Relaxed structures from a DFT study of interstitial Si at the 30° Shockley partial in Si (Fd-3m)

They can include metastable forms and reference structures, such as a clean host or a free molecule. Learned potentials proposed many of the starting structures, and made any amorphous part.

The defect in the dipole's cell (Si577, charge +2), relaxed in r2SCAN:
577
Lattice="20.5541 -18.8822 0.9265 19.5229 18.8822 -0.7957 0 0 15.3992" pbc="T T T"
Si 11.991 9.026 -0.321
Si 27.567 9.826 -0.263
Si 16.498 5.889 -0.153
Si 25.38 6.673 -0.173
Si 25.362 9.022 -0.184
Si 14.23 9.806 -0.206
Si 14.262 12.175 -0.187
Si 16.549 3.533 -0.085
Si 23.223 3.533 -0.069
Si 23.171 5.885 -0.125
Si 18.724 6.667 -0.124
Si 18.707 9.023 -0.141
Si 20.93 9.806 -0.136
Si 20.942 12.162 -0.108
Si 16.505 12.945 -0.12
Si 23.16 12.949 -0.133
Si 23.196 15.305 -0.068
Si 21.016 2.742 -0.046
Si 16.572 15.303 -0.042
Si 18.81 16.104 -0.022
Si 12.378 -0.41 0.141
Si 18.912 -0.396 0.083
Si 14.55 0.39 0.068
Si 21.117 0.388 0.064
Si 12.422 -2.777 0.267
Si 25.749 -2.748 0.259
Si 28.077 -6.67 0.403
Si 10.288 -6.033 0.437
Si 10.284 -3.725 0.437
Si 30.316 -5.87 0.508
Si 30.308 -3.486 0.457
Si 8.049 -6.724 0.555
Si 5.879 -2.772 0.67
Si 32.57 -2.716 0.762
Si 5.953 -0.391 0.848
Si 3.788 0.411 0.939
Si 39.558 -0.41 1.064
Si 37.37 0.406 1.121
Si 4.066 2.765 1.163
Si 6.334 3.531 1.243
Si 32.801 -0.354 1.312
Si 6.376 5.895 1.319
Si 33.114 3.619 1.448
Si 33.136 5.959 1.486
Si 8.626 6.647 1.517
Si 28.699 6.718 1.613
Si 28.689 9.058 1.633
Si 10.876 9.833 1.578
Si 9.184 -0.623 1.718
Si 10.949 2.694 1.68
Si 30.912 2.871 1.665
Si 13.135 5.879 1.679
Si 26.504 5.898 1.739
Si 15.357 9.03 1.732
Si 24.253 9.801 1.75
Si 13.172 3.516 1.761
Si 26.543 3.544 1.795
Si 19.841 5.882 1.81
Si 15.365 6.667 1.756
Si 22.058 6.665 1.801
Si 22.038 9.018 1.786
Si 17.59 9.807 1.78
Si 24.255 12.149 1.774
Si 17.611 12.166 1.809
Si 19.839 12.952 1.825
Si 17.678 2.745 1.862
Si 24.345 2.747 1.855
Si 19.895 3.527 1.868
Si 19.893 15.309 1.898
Si 22.116 16.107 1.881
Si 15.595 -0.399 2.042
Si 22.268 -0.401 1.981
Si 28.827 -0.388 1.955
Si 11.245 0.368 2.038
Si 17.801 0.393 2.005
Si 24.472 0.395 1.951
Si 17.971 -16.108 2.099
Si 20.197 -15.315 2.078
Si 20.175 -3.534 2.114
Si 15.725 -2.752 2.13
Si 22.392 -2.752 2.121
Si 20.242 -12.957 2.153
Si 15.825 -12.151 2.208
Si 22.472 -12.176 2.168
Si 15.823 -9.802 2.232
Si 22.486 -9.817 2.198
Si 18.04 -9.022 2.194
Si 24.718 -9.041 2.245
Si 18.015 -6.67 2.181
Si 24.704 -6.679 2.224
Si 13.571 -5.903 2.244
Si 20.233 -5.888 2.171
Si 13.526 -3.55 2.193
Si 26.894 -3.532 2.222
Si 26.936 -5.895 2.302
Si 9.17 -2.883 2.328
Si 29.118 -2.712 2.308
Si 30.868 0.625 2.335
Si 29.199 -9.852 2.401
Si 11.387 -9.062 2.352
Si 11.375 -6.724 2.373
Si 31.45 -6.667 2.466
Si 6.943 -5.955 2.499
Si 6.961 -3.617 2.545
Si 33.692 -5.89 2.639
Si 33.754 -3.511 2.721
Si 7.254 0.367 2.697
Si 36.022 -2.77 2.808
Si 2.719 -0.406 2.857
Si 0.529 0.403 2.909
Si 36.291 -0.419 3.029
Si 34.143 0.432 3.172
Si 7.477 2.707 3.151
Si 34.211 2.801 3.328
Si 32.027 6.723 3.43
Si 9.747 3.433 3.536
Si 9.752 5.825 3.476
Si 29.789 6.028 3.547
Si 11.992 9.027 3.531
Si 29.789 3.717 3.552
Si 11.987 6.647 3.577
Si 14.226 9.821 3.638
Si 27.581 9.812 3.585
Si 14.317 2.737 3.728
Si 27.651 2.769 3.72
Si 16.493 5.885 3.697
Si 23.181 5.884 3.723
Si 18.72 6.665 3.726
Si 25.391 6.675 3.672
Si 18.707 9.022 3.708
Si 25.368 9.026 3.664
Si 20.93 9.807 3.713
Si 14.251 12.197 3.658
Si 20.947 12.165 3.74
Si 16.496 12.955 3.732
Si 23.168 12.952 3.714
Si 21.024 2.743 3.802
Si 16.542 3.526 3.767
Si 23.231 3.531 3.779
Si 16.554 15.314 3.813
Si 23.217 15.309 3.778
Si 18.792 16.107 3.834
Si 18.954 -0.394 3.921
Si 25.522 -0.401 3.919
Si 14.439 0.387 3.95
Si 21.158 0.391 3.903
Si 27.695 0.403 3.855
Si 21.279 -16.112 3.997
Si 16.897 -15.299 4.048
Si 23.521 -15.319 4.021
Si 19.055 -2.748 4.029
Si 12.226 -0.427 4.048
Si 23.576 -12.96 4.096
Si 16.923 -12.944 4.115
Si 19.143 -12.165 4.087
Si 19.147 -9.809 4.116
Si 21.371 -9.03 4.12
Si 21.348 -6.674 4.105
Si 16.903 -5.889 4.107
Si 23.574 -5.898 4.133
Si 16.847 -3.537 4.054
Si 23.52 -3.542 4.068
Si 12.415 -2.773 4.124
Si 25.74 -2.748 4.109
Si 25.819 -12.187 4.161
Si 12.509 -9.828 4.248
Si 25.842 -9.82 4.183
Si 14.714 -9.025 4.167
Si 14.693 -6.676 4.158
Si 28.082 -9.043 4.299
Si 28.089 -6.663 4.252
Si 10.245 -5.913 4.294
Si 30.327 -5.846 4.348
Si 10.225 -3.552 4.3
Si 30.343 -3.457 4.288
Si 8.046 -6.723 4.407
Si 5.919 -2.791 4.512
Si 32.626 -2.73 4.642
Si 6.129 -0.429 4.636
Si 3.921 0.394 4.745
Si 30.926 0.618 4.784
Si 39.493 -0.408 4.949
Si 32.978 -0.405 5.038
Si 37.3 0.406 5.019
Si 4.083 2.757 5.002
Si 6.347 3.52 5.076
Si 6.384 5.888 5.16
Si 33.129 3.629 5.27
Si 33.143 5.965 5.332
Si 30.931 2.878 5.391
Si 8.63 6.645 5.363
Si 10.873 9.838 5.426
Si 10.921 2.681 5.544
Si 13.126 5.868 5.532
Si 28.694 6.726 5.507
Si 28.688 9.063 5.505
Si 13.158 3.501 5.616
Si 26.537 3.551 5.641
Si 26.498 5.903 5.596
Si 15.358 6.664 5.604
Si 22.06 6.665 5.646
Si 15.354 9.03 5.575
Si 22.037 9.017 5.634
Si 17.588 9.805 5.627
Si 24.252 9.798 5.598
Si 24.251 12.147 5.627
Si 28.975 -0.365 5.714
Si 17.683 2.746 5.708
Si 24.342 2.747 5.712
Si 19.899 3.528 5.715
Si 19.844 5.882 5.656
Si 17.612 12.165 5.652
Si 19.841 12.952 5.671
Si 19.898 15.31 5.739
Si 22.125 16.108 5.72
Si 15.632 -0.399 5.848
Si 17.829 0.394 5.827
Si 24.441 0.394 5.838
Si 20.188 -15.314 5.936
Si 22.246 -0.401 5.858
Si 17.961 -16.11 5.96
Si 20.238 -12.956 6.006
Si 22.468 -12.171 6.021
Si 22.486 -9.812 6.048
Si 18.041 -9.021 6.046
Si 18.013 -6.669 6.035
Si 20.23 -5.889 6.024
Si 13.534 -3.554 6.042
Si 20.173 -3.535 5.967
Si 15.731 -2.753 5.971
Si 22.389 -2.753 5.973
Si 11.089 0.35 5.987
Si 15.83 -12.146 6.054
Si 15.825 -9.798 6.083
Si 24.72 -9.034 6.096
Si 24.711 -6.672 6.072
Si 13.576 -5.906 6.087
Si 26.946 -5.883 6.147
Si 26.912 -3.516 6.065
Si 29.148 -2.697 6.135
Si 29.2 -9.855 6.25
Si 11.388 -9.064 6.177
Si 11.379 -6.728 6.174
Si 31.444 -6.661 6.313
Si 9.144 -2.873 6.306
Si 6.936 -5.958 6.353
Si 6.944 -3.621 6.424
Si 33.689 -5.901 6.508
Si 33.738 -3.533 6.581
Si 7.089 0.395 6.649
Si 35.998 -2.767 6.67
Si 2.771 -0.404 6.655
Si 0.575 0.403 6.723
Si 36.165 -0.405 6.93
Si 9.14 -0.62 6.96
Si 33.968 0.428 7.043
Si 7.447 2.725 7.021
Si 34.166 2.789 7.172
Si 9.744 5.83 7.33
Si 32.029 6.725 7.278
Si 9.732 3.442 7.392
Si 29.839 3.563 7.383
Si 29.828 5.921 7.391
Si 11.983 6.647 7.426
Si 11.991 9.027 7.377
Si 27.566 9.828 7.434
Si 16.498 5.89 7.543
Si 25.38 6.675 7.523
Si 25.362 9.023 7.514
Si 14.231 9.805 7.491
Si 14.261 12.173 7.505
Si 27.834 0.425 7.641
Si 14.33 2.737 7.574
Si 27.655 2.771 7.56
Si 16.549 3.533 7.612
Si 23.224 3.533 7.629
Si 23.171 5.885 7.574
Si 18.724 6.667 7.574
Si 18.707 9.024 7.557
Si 20.93 9.806 7.562
Si 20.941 12.163 7.59
Si 16.502 12.95 7.578
Si 23.16 12.949 7.565
Si 16.567 15.309 7.65
Si 23.195 15.305 7.631
Si 25.628 -0.398 7.739
Si 21.017 2.742 7.654
Si 18.806 16.106 7.679
Si 21.291 -16.113 7.841
Si 12.378 -0.41 7.84
Si 18.917 -0.396 7.784
Si 14.55 0.39 7.768
Si 21.123 0.389 7.765
Si 16.866 -15.309 7.901
Si 23.531 -15.322 7.862
Si 23.581 -12.963 7.94
Si 19.135 -12.169 7.939
Si 16.84 -3.534 7.906
Si 23.528 -3.536 7.915
Si 19.048 -2.748 7.881
Si 16.913 -12.952 7.966
Si 25.824 -12.194 8.005
Si 19.147 -9.812 7.966
Si 25.843 -9.825 8.03
Si 14.709 -9.028 8.018
Si 21.371 -9.03 7.97
Si 14.683 -6.678 8.011
Si 21.353 -6.673 7.954
Si 16.894 -5.888 7.959
Si 23.579 -5.893 7.981
Si 12.422 -2.777 7.966
Si 25.754 -2.747 7.952
Si 12.495 -9.811 8.099
Si 28.081 -9.044 8.147
Si 28.084 -6.664 8.1
Si 10.289 -6.033 8.136
Si 10.284 -3.725 8.136
Si 30.323 -3.454 8.139
Si 30.32 -5.845 8.199
Si 8.048 -6.723 8.254
Si 5.878 -2.773 8.369
Si 32.595 -2.732 8.501
Si 5.95 -0.392 8.546
Si 3.785 0.412 8.638
Si 39.546 -0.409 8.771
Si 37.354 0.404 8.822
Si 4.064 2.765 8.863
Si 6.333 3.53 8.942
Si 32.824 -0.395 8.964
Si 6.375 5.895 9.018
Si 33.117 3.617 9.134
Si 33.137 5.958 9.184
Si 8.625 6.646 9.217
Si 30.907 2.893 9.347
Si 28.695 6.731 9.309
Si 28.687 9.066 9.332
Si 10.873 9.832 9.275
Si 9.183 -0.623 9.415
Si 10.948 2.694 9.379
Si 13.135 5.879 9.377
Si 26.502 5.906 9.438
Si 15.358 9.026 9.428
Si 24.253 9.801 9.449
Si 13.172 3.516 9.46
Si 26.54 3.554 9.485
Si 19.841 5.882 9.508
Si 15.366 6.665 9.454
Si 22.058 6.666 9.499
Si 22.037 9.018 9.485
Si 17.59 9.806 9.478
Si 24.255 12.149 9.473
Si 17.611 12.164 9.504
Si 19.839 12.951 9.524
Si 28.827 -0.386 9.644
Si 24.484 0.397 9.648
Si 17.678 2.747 9.561
Si 24.346 2.749 9.555
Si 19.895 3.528 9.567
Si 19.891 15.307 9.596
Si 22.116 16.106 9.58
Si 15.596 -0.398 9.742
Si 22.276 -0.399 9.685
Si 11.244 0.368 9.737
Si 17.801 0.394 9.704
Si 17.967 -16.111 9.797
Si 20.193 -15.316 9.78
Si 20.177 -3.533 9.814
Si 15.725 -2.752 9.829
Si 22.395 -2.751 9.819
Si 20.241 -12.958 9.852
Si 15.826 -12.151 9.906
Si 22.471 -12.177 9.868
Si 15.824 -9.801 9.932
Si 22.486 -9.817 9.897
Si 18.04 -9.022 9.894
Si 24.718 -9.04 9.943
Si 18.016 -6.669 9.881
Si 24.705 -6.679 9.922
Si 13.571 -5.902 9.944
Si 20.233 -5.887 9.871
Si 13.527 -3.549 9.893
Si 26.895 -3.531 9.917
Si 30.893 0.615 9.882
Si 26.937 -5.894 9.998
Si 9.169 -2.882 10.027
Si 29.12 -2.712 9.994
Si 29.197 -9.854 10.1
Si 11.388 -9.06 10.052
Si 11.376 -6.722 10.073
Si 31.447 -6.667 10.156
Si 6.943 -5.956 10.199
Si 6.961 -3.617 10.244
Si 33.698 -5.925 10.348
Si 33.755 -3.557 10.396
Si 7.253 0.367 10.395
Si 36.017 -2.782 10.508
Si 2.719 -0.407 10.557
Si 0.529 0.402 10.61
Si 36.278 -0.426 10.747
Si 34.124 0.413 10.8
Si 7.476 2.706 10.85
Si 34.201 2.788 11.017
Si 32.03 6.722 11.128
Si 9.747 3.432 11.235
Si 29.785 3.736 11.236
Si 9.751 5.823 11.175
Si 29.787 6.042 11.242
Si 11.992 9.025 11.228
Si 11.986 6.645 11.276
Si 14.231 9.805 11.341
Si 27.581 9.813 11.287
Si 14.316 2.737 11.427
Si 27.649 2.793 11.415
Si 16.493 5.885 11.397
Si 23.18 5.886 11.423
Si 18.719 6.665 11.425
Si 25.389 6.678 11.372
Si 18.707 9.022 11.407
Si 25.367 9.028 11.364
Si 20.93 9.806 11.413
Si 14.258 12.173 11.36
Si 20.947 12.164 11.438
Si 16.499 12.944 11.432
Si 23.169 12.951 11.414
Si 27.703 0.43 11.529
Si 21.023 2.744 11.502
Si 16.542 3.527 11.466
Si 23.23 3.532 11.477
Si 16.556 15.303 11.506
Si 23.218 15.308 11.477
Si 18.793 16.103 11.534
Si 18.953 -0.394 11.62
Si 25.532 -0.397 11.628
Si 14.438 0.387 11.649
Si 21.158 0.391 11.601
Si 21.279 -16.113 11.697
Si 16.891 -15.308 11.747
Si 23.52 -15.32 11.721
Si 19.055 -2.748 11.728
Si 12.224 -0.427 11.747
Si 23.576 -12.961 11.796
Si 16.919 -12.949 11.814
Si 19.14 -12.168 11.787
Si 19.146 -9.811 11.816
Si 21.37 -9.031 11.819
Si 21.349 -6.674 11.804
Si 16.903 -5.889 11.807
Si 23.576 -5.896 11.831
Si 16.848 -3.536 11.753
Si 23.52 -3.54 11.767
Si 12.415 -2.773 11.823
Si 25.741 -2.744 11.803
Si 25.818 -12.188 11.861
Si 12.511 -9.827 11.948
Si 25.84 -9.821 11.882
Si 14.715 -9.024 11.866
Si 14.693 -6.675 11.857
Si 28.085 -6.665 11.949
Si 28.081 -9.045 11.998
Si 10.245 -5.912 11.993
Si 30.326 -5.86 12.046
Si 10.224 -3.551 12
Si 30.332 -3.47 11.978
Si 8.046 -6.722 12.108
Si 5.92 -2.791 12.211
Si 32.626 -2.804 12.325
Si 6.132 -0.43 12.335
Si 30.91 0.674 12.342
Si 3.925 0.393 12.443
Si 32.965 -0.46 12.731
Si 39.5 -0.412 12.654
Si 37.311 0.405 12.714
Si 4.084 2.756 12.701
Si 6.347 3.52 12.776
Si 6.384 5.888 12.859
Si 33.134 3.62 12.963
Si 33.141 5.961 13.032
Si 30.923 2.899 13.077
Si 8.63 6.643 13.062
Si 10.873 9.833 13.126
Si 10.921 2.681 13.244
Si 13.125 5.868 13.231
Si 28.696 6.722 13.21
Si 28.689 9.061 13.207
Si 13.157 3.5 13.315
Si 26.534 3.554 13.343
Si 26.497 5.906 13.296
Si 15.359 6.66 13.306
Si 22.06 6.665 13.346
Si 15.355 9.024 13.28
Si 22.037 9.017 13.334
Si 17.589 9.801 13.328
Si 24.252 9.798 13.299
Si 24.251 12.147 13.327
Si 28.987 -0.354 13.429
Si 17.682 2.747 13.408
Si 24.339 2.749 13.413
Si 19.898 3.529 13.415
Si 19.843 5.883 13.356
Si 17.615 12.16 13.354
Si 19.844 12.949 13.371
Si 19.9 15.306 13.438
Si 22.127 16.107 13.42
Si 15.63 -0.399 13.547
Si 17.827 0.394 13.525
Si 24.437 0.396 13.539
Si 20.19 -15.313 13.636
Si 22.242 -0.402 13.557
Si 17.962 -16.11 13.657
Si 20.239 -12.955 13.705
Si 22.469 -12.17 13.721
Si 22.487 -9.81 13.748
Si 18.04 -9.022 13.745
Si 18.013 -6.669 13.735
Si 20.23 -5.89 13.723
Si 13.533 -3.553 13.741
Si 20.172 -3.535 13.666
Si 15.73 -2.753 13.67
Si 22.388 -2.754 13.673
Si 11.088 0.349 13.687
Si 15.829 -12.149 13.753
Si 15.823 -9.799 13.782
Si 24.723 -9.031 13.795
Si 24.713 -6.666 13.772
Si 13.576 -5.906 13.786
Si 26.952 -5.878 13.846
Si 26.901 -3.505 13.765
Si 29.165 -2.717 13.846
Si 29.199 -9.857 13.949
Si 11.388 -9.064 13.876
Si 11.379 -6.727 13.873
Si 31.444 -6.667 14.014
Si 9.144 -2.872 14.005
Si 6.937 -5.957 14.054
Si 6.944 -3.621 14.124
Si 33.695 -5.92 14.206
Si 33.75 -3.553 14.275
Si 7.091 0.395 14.349
Si 36.009 -2.786 14.371
Si 2.781 -0.406 14.354
Si 0.588 0.401 14.419
Si 31.39 -0.615 14.596
Si 36.191 -0.431 14.626
Si 9.141 -0.62 14.661
Si 7.448 2.725 14.72
Si 34.006 0.439 14.757
Si 34.166 2.802 14.882
Si 9.744 5.829 15.03
Si 32.028 6.721 14.978
Si 9.732 3.441 15.092
Si 29.844 3.542 15.096
Si 29.831 5.908 15.092
Si 11.983 6.646 15.127
Si 14.329 2.737 15.273
Si 27.653 2.77 15.258
Si 25.615 -0.4 15.44
Si 27.821 0.423 15.362
Si 21.293 -16.114 15.539
Si 16.873 -15.309 15.601
Si 23.533 -15.322 15.561
Si 23.581 -12.963 15.639
Si 19.136 -12.169 15.638
Si 16.839 -3.535 15.605
Si 23.523 -3.538 15.615
Si 19.047 -2.749 15.58
Si 16.912 -12.951 15.666
Si 25.823 -12.195 15.705
Si 19.146 -9.812 15.666
Si 25.841 -9.827 15.73
Si 14.708 -9.03 15.717
Si 21.371 -9.03 15.67
Si 14.682 -6.679 15.71
Si 21.352 -6.673 15.653
Si 16.893 -5.889 15.658
Si 23.579 -5.894 15.682
Si 12.493 -9.813 15.798
Si 28.079 -9.049 15.846
